Relaxed structures from a DFT study of interstitial H at the C core of the Lomer edge dislocation in SiC (F-43m)

They can include metastable forms and reference structures, such as a clean host or a free molecule. Learned potentials proposed many of the starting structures, and made any amorphous part.

The defect in the dipole's cell (C280HSi280, charge -3), relaxed in r2SCAN:
561
Lattice="15.3561 -15.482 -1.5404 15.3562 15.482 1.5401 0 0 12.3218" pbc="T T T"
Si 15.319 -13.818 0
C 13.92 -12.65 0.001
C 16.973 -12.724 0.001
Si 15.752 -9.396 0.001
Si 18.833 -9.44 0.002
Si 12.739 -9.322 0
Si 9.728 -9.213 0
C 20.431 -8.355 0.002
C 14.276 -8.267 0
C 17.315 -8.307 0.002
C 8.186 -8.199 0
C 11.269 -8.211 0
Si 6.65 -5.163 0
Si 9.728 -5.162 0
Si 12.738 -5.071 0
Si 15.735 -4.987 0.001
Si 18.823 -4.947 0.002
Si 21.977 -4.862 -0.009
Si 25.103 -4.862 -0.01
C 8.188 -4.179 0
C 5.18 -4.06 0
C 11.197 -4.061 0
C 14.166 -3.909 0.001
C 17.215 -3.864 0.001
C 20.334 -3.796 0.002
C 26.753 -3.792 0
C 23.542 -3.668 -0.031
Si 7.042 -1.037 0
Si 9.341 -1.037 0
Si 4.183 -0.674 0
Si 12.2 -0.672 -0.001
Si 1.131 -0.581 -0.001
Si 15.247 -0.578 0
Si 18.346 -0.513 0
Si 28.739 -0.514 -0.002
Si 21.528 -0.371 0
Si 25.552 -0.372 -0.001
C 15.072 -14.904 1.54
Si 14.078 -11.564 1.54
Si 17.128 -11.63 1.541
C 18.762 -10.561 1.542
C 15.667 -10.49 1.541
C 12.677 -10.377 1.54
Si 8.188 -7.186 1.54
Si 11.274 -7.189 1.54
Si 14.291 -7.198 1.541
Si 17.33 -7.194 1.542
Si 20.439 -7.2 1.541
Si 23.54 -7.201 1.539
C 6.641 -6.179 1.54
C 9.734 -6.179 1.54
C 12.778 -6.121 1.54
C 15.789 -6.086 1.542
C 18.867 -6.077 1.542
C 21.989 -6.031 1.538
Si 8.191 -3.174 1.54
Si 5.252 -3.016 1.54
Si 11.13 -3.016 1.54
Si 14.046 -2.824 1.541
Si 17.097 -2.763 1.541
Si 20.253 -2.673 1.54
Si 26.828 -2.669 1.537
Si 23.536 -2.546 1.519
C 6.774 -2.05 1.54
C 9.606 -2.05 1.54
C 3.933 -1.758 1.54
C 12.448 -1.759 1.54
C 15.465 -1.671 1.54
C 18.556 -1.613 1.541
C 28.533 -1.61 1.539
C 21.763 -1.481 1.541
C 25.322 -1.479 1.54
Si 6.242 1.44 1.54
Si 10.145 1.434 1.539
Si 3.054 1.6 1.541
Si 13.327 1.594 1.539
Si 16.412 1.655 1.54
Si 19.428 1.751 1.541
Si 27.654 1.758 1.54
Si 22.249 2.074 1.539
Si 24.83 2.077 1.538
C 8.181 2.412 1.539
C 4.782 2.655 1.542
C 11.592 2.658 1.537
C 14.757 2.761 1.539
C 17.807 2.832 1.541
C 20.696 3.043 1.542
C 26.385 3.044 1.54
C 23.54 3.315 1.54
Si 6.623 5.949 1.541
Si 9.749 5.947 1.54
Si 12.896 6.039 1.539
Si 15.977 6.082 1.539
Si 18.989 6.157 1.541
Si 22 6.268 1.541
C 8.186 7.11 1.541
C 11.297 7.13 1.54
C 14.414 7.179 1.539
C 17.452 7.216 1.54
C 20.459 7.271 1.541
Si 18.997 10.409 1.54
Si 12.906 10.533 1.539
Si 15.998 10.493 1.539
C 14.519 11.622 1.539
C 17.569 11.575 1.54
Si 15.319 -13.819 3.08
C 13.92 -12.651 3.08
C 16.973 -12.724 3.081
Si 15.752 -9.396 3.081
Si 18.834 -9.439 3.082
Si 12.739 -9.322 3.08
Si 9.728 -9.213 3.081
C 20.433 -8.351 3.081
C 14.277 -8.267 3.081
C 17.315 -8.307 3.082
C 8.186 -8.199 3.081
C 11.269 -8.211 3.08
Si 6.65 -5.163 3.081
Si 9.729 -5.162 3.08
Si 12.738 -5.071 3.081
Si 15.736 -4.987 3.082
Si 18.823 -4.947 3.082
Si 21.968 -4.876 3.081
Si 25.112 -4.876 3.08
C 8.188 -4.178 3.08
C 5.179 -4.06 3.081
C 11.198 -4.061 3.08
C 14.167 -3.909 3.081
C 17.218 -3.863 3.082
C 20.34 -3.793 3.082
C 26.748 -3.789 3.08
C 23.542 -3.687 3.081
Si 7.042 -1.037 3.08
Si 9.341 -1.037 3.08
Si 4.182 -0.674 3.08
Si 12.201 -0.673 3.08
Si 1.129 -0.581 3.08
Si 15.249 -0.579 3.081
Si 18.351 -0.515 3.082
Si 28.734 -0.516 3.08
Si 21.545 -0.373 3.082
Si 25.535 -0.373 3.08
C 5.9 0.377 3.081
C 10.482 0.376 3.079
C 2.803 0.516 3.081
C 13.581 0.515 3.079
C 16.667 0.575 3.08
C 19.76 0.672 3.081
C 27.332 0.676 3.08
C 22.723 1.064 3.082
C 24.362 1.064 3.081
Si 8.185 3.583 3.08
Si 4.911 3.764 3.082
Si 11.463 3.765 3.078
Si 14.6 3.853 3.079
Si 17.649 3.917 3.08
Si 20.604 4.092 3.081
Si 26.478 4.094 3.08
Si 23.541 4.278 3.081
C 6.596 4.785 3.081
C 9.776 4.784 3.079
C 12.967 4.924 3.079
C 16.062 4.994 3.079
C 19.051 5.105 3.081
C 22.011 5.264 3.081
C 25.072 5.264 3.081
Si 11.287 8.283 3.078
Si 14.4 8.289 3.079
Si 17.441 8.284 3.08
Si 20.457 8.292 3.081
C 12.863 9.408 3.08
C 15.943 9.399 3.08
C 18.953 9.362 3.08
C 9.74 9.453 3.077
Si 14.635 12.723 3.079
Si 17.692 12.661 3.08
C 16.271 13.813 3.08
C 15.075 -14.903 4.62
Si 14.078 -11.565 4.62
Si 17.129 -11.63 4.621
C 18.763 -10.561 4.621
C 15.667 -10.49 4.621
C 12.677 -10.377 4.62
Si 8.188 -7.187 4.621
Si 11.274 -7.19 4.621
Si 14.291 -7.198 4.621
Si 17.33 -7.194 4.622
Si 20.439 -7.199 4.623
Si 23.541 -7.201 4.621
C 6.641 -6.179 4.621
C 9.734 -6.179 4.621
C 12.778 -6.121 4.621
C 15.789 -6.086 4.622
C 18.867 -6.077 4.622
C 21.989 -6.031 4.624
Si 8.191 -3.174 4.62
Si 5.252 -3.016 4.621
Si 11.13 -3.016 4.62
Si 14.046 -2.824 4.622
Si 17.098 -2.764 4.623
Si 20.253 -2.673 4.625
Si 26.828 -2.669 4.622
Si 23.537 -2.546 4.643
C 9.606 -2.05 4.62
C 6.774 -2.05 4.62
C 3.933 -1.758 4.621
C 12.448 -1.759 4.62
C 15.465 -1.671 4.621
C 18.556 -1.613 4.623
C 28.533 -1.61 4.621
C 21.764 -1.481 4.622
C 25.322 -1.479 4.621
Si 6.242 1.439 4.62
Si 10.145 1.434 4.619
Si 3.054 1.6 4.621
Si 13.327 1.594 4.619
Si 16.413 1.654 4.621
Si 19.429 1.75 4.622
Si 27.654 1.758 4.62
Si 22.25 2.074 4.624
Si 24.83 2.077 4.623
C 8.182 2.411 4.619
C 4.782 2.655 4.622
C 11.593 2.658 4.617
C 14.757 2.76 4.619
C 17.807 2.831 4.62
C 20.696 3.043 4.622
C 26.385 3.044 4.62
C 23.541 3.315 4.622
Si 9.749 5.949 4.619
Si 6.623 5.951 4.621
Si 12.895 6.041 4.619
Si 15.977 6.082 4.62
Si 18.989 6.157 4.621
Si 22 6.268 4.621
C 8.186 7.114 4.62
C 11.295 7.133 4.619
C 14.414 7.179 4.619
C 17.452 7.216 4.62
C 20.459 7.271 4.621
Si 18.996 10.409 4.621
Si 12.905 10.534 4.619
Si 15.997 10.493 4.62
C 14.517 11.623 4.62
C 17.568 11.575 4.62
Si 15.321 -13.818 6.161
C 16.974 -12.724 6.161
C 13.922 -12.65 6.16
Si 15.752 -9.396 6.161
Si 18.833 -9.44 6.161
Si 12.739 -9.322 6.161
Si 9.728 -9.213 6.161
C 20.431 -8.355 6.16
C 14.277 -8.268 6.161
C 17.315 -8.307 6.162
C 8.186 -8.199 6.161
C 11.269 -8.211 6.161
Si 6.65 -5.163 6.161
Si 9.728 -5.162 6.161
Si 12.738 -5.071 6.161
Si 15.735 -4.987 6.162
Si 18.823 -4.948 6.162
Si 21.977 -4.863 6.172
Si 25.104 -4.863 6.17
C 8.188 -4.179 6.161
C 5.18 -4.06 6.161
C 11.197 -4.061 6.16
C 14.166 -3.909 6.161
C 17.216 -3.864 6.163
C 20.335 -3.796 6.162
C 26.753 -3.792 6.159
C 23.543 -3.669 6.192
Si 7.042 -1.037 6.161
Si 9.341 -1.037 6.16
Si 4.183 -0.674 6.161
Si 12.2 -0.673 6.16
Si 1.131 -0.581 6.161
Si 15.247 -0.578 6.162
Si 18.346 -0.514 6.164
Si 28.739 -0.514 6.161
Si 21.529 -0.372 6.164
Si 25.552 -0.372 6.162
C 5.901 0.377 6.161
C 10.482 0.376 6.159
C 2.804 0.516 6.161
C 13.579 0.515 6.159
C 16.664 0.576 6.161
C 19.753 0.676 6.16
C 27.339 0.68 6.158
C 22.72 1.06 6.164
C 24.365 1.06 6.163
Si 8.185 3.583 6.16
Si 4.912 3.764 6.162
Si 11.463 3.765 6.158
Si 14.6 3.853 6.159
Si 17.648 3.916 6.16
Si 20.604 4.092 6.162
Si 26.478 4.094 6.161
Si 23.541 4.279 6.162
C 6.596 4.785 6.161
C 9.776 4.784 6.159
C 12.967 4.924 6.158
C 16.062 4.994 6.159
C 19.051 5.105 6.161
C 22.011 5.264 6.161
C 25.072 5.265 6.161
Si 11.287 8.283 6.16
Si 14.4 8.289 6.159
Si 17.441 8.284 6.16
Si 20.457 8.292 6.161
C 12.864 9.408 6.159
C 15.943 9.399 6.16
C 18.954 9.362 6.161
C 9.74 9.452 6.163
Si 14.635 12.723 6.161
Si 17.692 12.661 6.161
C 16.271 13.813 6.161
C 15.077 -14.903 7.701
Si 14.079 -11.565 7.701
Si 17.129 -11.63 7.701
C 18.763 -10.561 7.702
C 15.667 -10.49 7.702
C 12.677 -10.377 7.701
Si 8.188 -7.187 7.701
Si 11.274 -7.19 7.701
Si 14.291 -7.198 7.702
Si 17.329 -7.194 7.703
Si 20.437 -7.204 7.7
Si 23.541 -7.207 7.699
C 6.641 -6.179 7.701
C 9.734 -6.179 7.701
C 12.778 -6.121 7.701
C 15.788 -6.086 7.702
C 18.866 -6.078 7.702
C 21.983 -6.045 7.698
Si 8.191 -3.174 7.701
Si 5.253 -3.016 7.701
Si 11.129 -3.016 7.701
Si 14.043 -2.824 7.702
Si 17.09 -2.763 7.704
Si 20.237 -2.67 7.7
Si 26.846 -2.666 7.697
C 9.605 -2.05 7.701
C 6.774 -2.049 7.701
C 3.935 -1.758 7.701
C 12.446 -1.759 7.701
C 15.459 -1.67 7.702
C 18.542 -1.612 7.704
C 28.547 -1.609 7.701
C 21.707 -1.475 7.687
C 25.378 -1.473 7.685
Si 6.243 1.44 7.701
Si 10.144 1.434 7.699
Si 3.055 1.601 7.702
Si 13.326 1.594 7.7
Si 16.411 1.656 7.702
Si 19.427 1.751 7.704
Si 27.655 1.758 7.702
Si 22.249 2.074 7.704
Si 24.831 2.077 7.703
C 8.182 2.412 7.7
C 4.783 2.655 7.702
C 11.592 2.659 7.698
C 14.755 2.761 7.699
C 17.805 2.832 7.7
C 20.695 3.043 7.702
C 26.386 3.044 7.7
C 23.54 3.316 7.701
Si 6.623 5.949 7.701
Si 9.75 5.947 7.699
Si 12.896 6.039 7.698
Si 15.977 6.082 7.7
Si 18.989 6.157 7.701
Si 22 6.268 7.702
C 8.186 7.11 7.699
C 11.297 7.129 7.698
C 14.414 7.179 7.699
C 17.452 7.216 7.701
C 20.459 7.271 7.701
Si 18.997 10.409 7.701
Si 12.906 10.533 7.7
Si 15.998 10.493 7.7
C 14.519 11.622 7.7
C 17.569 11.575 7.701
Si 23.537 -2.455 7.834
Si 15.321 -13.818 9.241
C 16.974 -12.724 9.242
C 13.922 -12.65 9.242
Si 15.752 -9.396 9.242
Si 18.833 -9.44 9.243
Si 12.739 -9.322 9.241
Si 9.728 -9.213 9.241
C 20.431 -8.354 9.242
C 14.276 -8.268 9.242
C 17.315 -8.307 9.243
C 8.186 -8.199 9.242
C 11.269 -8.211 9.241
Si 6.65 -5.164 9.241
Si 9.728 -5.162 9.241
Si 12.737 -5.071 9.242
Si 15.734 -4.988 9.242
Si 18.824 -4.946 9.243
Si 21.973 -4.895 9.242
Si 25.107 -4.895 9.241
C 8.188 -4.179 9.241
C 5.18 -4.06 9.242
C 11.197 -4.061 9.241
C 14.165 -3.91 9.242
C 17.214 -3.864 9.243
C 20.338 -3.796 9.243
C 23.542 -3.78 9.241
C 26.75 -3.792 9.24
H 23.546 -1.428 9.243
Si 7.042 -1.037 9.241
Si 9.341 -1.037 9.241
Si 4.184 -0.674 9.241
Si 12.199 -0.672 9.241
Si 1.133 -0.58 9.241
Si 15.245 -0.578 9.242
Si 18.345 -0.512 9.243
Si 28.739 -0.513 9.24
Si 21.543 -0.378 9.243
Si 25.531 -0.382 9.241
C 5.901 0.378 9.242
C 10.481 0.376 9.239
C 2.805 0.516 9.242
C 13.578 0.515 9.239
C 16.661 0.577 9.241
C 19.75 0.678 9.242
C 27.341 0.682 9.241
C 22.72 1.067 9.243
C 24.363 1.067 9.242
Si 8.185 3.583 9.24
Si 4.912 3.764 9.242
Si 11.462 3.766 9.239
Si 14.599 3.853 9.24
Si 17.648 3.917 9.241
Si 20.603 4.092 9.242
Si 26.478 4.094 9.241
Si 23.541 4.278 9.242
C 6.596 4.784 9.242
C 9.776 4.784 9.239
C 12.966 4.924 9.239
C 16.061 4.994 9.24
C 19.05 5.105 9.242
C 22.011 5.264 9.242
C 25.072 5.264 9.241
Si 11.29 8.279 9.238
Si 14.4 8.289 9.24
Si 17.441 8.283 9.241
Si 20.457 8.291 9.242
C 9.746 9.439 9.237
C 12.864 9.407 9.24
C 15.944 9.399 9.24
C 18.954 9.362 9.241
Si 14.642 12.724 9.241
Si 17.695 12.661 9.241
C 16.276 13.813 9.241
Si 23.538 -2.454 10.648
C 15.075 -14.903 10.781
Si 14.078 -11.565 10.782
Si 17.129 -11.63 10.782
C 18.762 -10.561 10.783
C 15.667 -10.49 10.782
C 12.677 -10.377 10.782
Si 8.188 -7.187 10.782
Si 11.274 -7.19 10.782
Si 14.29 -7.198 10.782
Si 17.329 -7.194 10.783
Si 20.436 -7.204 10.785
Si 23.54 -7.207 10.783
C 6.641 -6.179 10.782
C 9.734 -6.179 10.782
C 12.778 -6.121 10.782
C 15.788 -6.086 10.783
C 18.866 -6.078 10.784
C 21.982 -6.045 10.786
Si 8.191 -3.174 10.781
Si 5.253 -3.016 10.782
Si 11.129 -3.016 10.781
Si 14.043 -2.824 10.782
Si 17.09 -2.763 10.783
Si 20.235 -2.67 10.787
Si 26.846 -2.666 10.784
C 6.774 -2.049 10.781
C 9.605 -2.05 10.781
C 3.935 -1.758 10.781
C 12.445 -1.759 10.781
C 15.459 -1.67 10.782
C 18.542 -1.612 10.782
C 28.547 -1.609 10.78
C 21.706 -1.474 10.798
C 25.38 -1.473 10.798
Si 6.243 1.44 10.782
Si 10.145 1.434 10.78
Si 3.055 1.601 10.782
Si 13.326 1.594 10.78
Si 16.411 1.656 10.782
Si 19.426 1.751 10.781
Si 27.655 1.758 10.779
Si 22.249 2.075 10.781
Si 24.831 2.077 10.78
C 8.181 2.412 10.78
C 4.783 2.655 10.783
C 11.592 2.659 10.778
C 14.755 2.761 10.78
C 17.805 2.833 10.782
C 20.695 3.043 10.784
C 26.386 3.045 10.782
C 23.54 3.316 10.783
Si 6.623 5.949 10.782
Si 9.75 5.947 10.78
Si 12.896 6.04 10.779
Si 15.977 6.082 10.781
Si 18.989 6.157 10.782
Si 22 6.268 10.782
C 8.186 7.11 10.781
C 11.296 7.13 10.78
C 14.414 7.179 10.78
C 17.452 7.216 10.781
C 20.459 7.271 10.782
Si 18.997 10.408 10.782
Si 12.905 10.535 10.78
Si 15.999 10.492 10.781
C 14.521 11.622 10.781
C 17.57 11.575 10.781
C 5.901 0.378 12.322
C 10.482 0.376 12.32
C 2.804 0.516 12.322
C 13.579 0.515 12.32
C 16.663 0.576 12.322
C 19.752 0.676 12.325
C 27.339 0.68 12.324
C 22.72 1.06 12.321
C 24.365 1.06 12.321
Si 8.185 3.583 12.321
Si 4.911 3.764 12.323
Si 11.462 3.766 12.32
Si 14.599 3.853 12.321
Si 17.648 3.917 12.322
Si 20.603 4.092 12.323
Si 26.478 4.094 12.321
Si 23.541 4.279 12.322
C 6.596 4.785 12.323
C 9.776 4.784 12.321
C 12.967 4.924 12.32
C 16.062 4.994 12.321
C 19.05 5.105 12.323
C 22.011 5.265 12.323
C 25.072 5.265 12.322
Si 11.289 8.279 12.323
Si 14.4 8.289 12.32
Si 17.441 8.284 12.322
Si 20.458 8.292 12.322
C 9.746 9.439 12.325
C 12.864 9.407 12.321
C 15.944 9.399 12.321
C 18.954 9.362 12.322
Si 14.643 12.724 12.32
Si 17.695 12.661 12.321
C 16.276 13.813 12.321
